Relaxed point defects in AgTe2 (C2/m)

Each is one defect in a periodic cell, named by the atoms that it adds and removes. Nearby atoms may have rearranged, and its site needn't be the most stable one. Unless it was free, the lattice is the bulk crystal's, which may come from another functional.

One Ag vacancy (Ag15Te32), relaxed in r2SCAN+rVV10:
47
Lattice="-7.6552 8.3074 0.0232 7.5999 0 10.2548 -15.1998 16.6149 -20.5097" pbc="T T T"
Te -12.954 16.615 -16.984
Te -16.826 18.614 -17
Ag -11.4 14.607 -15.382
Ag -15.204 16.615 -15.421
Te -13.7 18.712 -13.956
Te -17.501 20.749 -13.88
Te -9.073 10.438 -11.83
Te -12.981 20.837 -11.76
Te -13.006 16.615 -11.726
Te -9.222 14.612 -11.558
Ag -7.6 8.307 -10.255
Ag -7.6 12.49 -10.255
Ag -11.554 14.553 -10.185
Ag -11.554 18.676 -10.185
Te -9.483 16.615 -9.186
Te -13.633 22.919 -8.928
Te -9.874 12.529 -8.727
Te -13.782 18.745 -8.656
Te -9.226 14.616 -6.745
Te -5.354 12.442 -6.607
Te -5.337 8.307 -6.515
Te -9.155 10.405 -6.53
Ag -3.8 6.177 -5.127
Ag -3.8 10.438 -5.127
Ag -7.628 12.461 -5.116
Te -6.1 14.517 -3.701
Te -9.919 16.615 -3.716
Te -9.901 12.481 -3.625
Te -6.029 10.306 -3.487
Te -1.473 6.177 -1.575
Te -5.381 12.393 -1.505
Te -1.622 2.003 -1.303
Te -5.772 8.307 -1.046
Ag 0 4.125 0
Ag -3.702 6.246 -0.047
Ag -3.702 10.369 -0.047
Te -6.033 10.311 1.326
Te -2.274 4.085 1.528
Te -2.249 8.307 1.494
Te -6.182 14.485 1.598
Te 2.246 4.173 3.648
Te -1.556 6.21 3.724
Ag 3.8 2.008 5.127
Ag -0.028 4.154 5.139
Ag -0.052 8.307 5.189
Te 1.571 6.308 6.768
Te -2.301 8.307 6.752
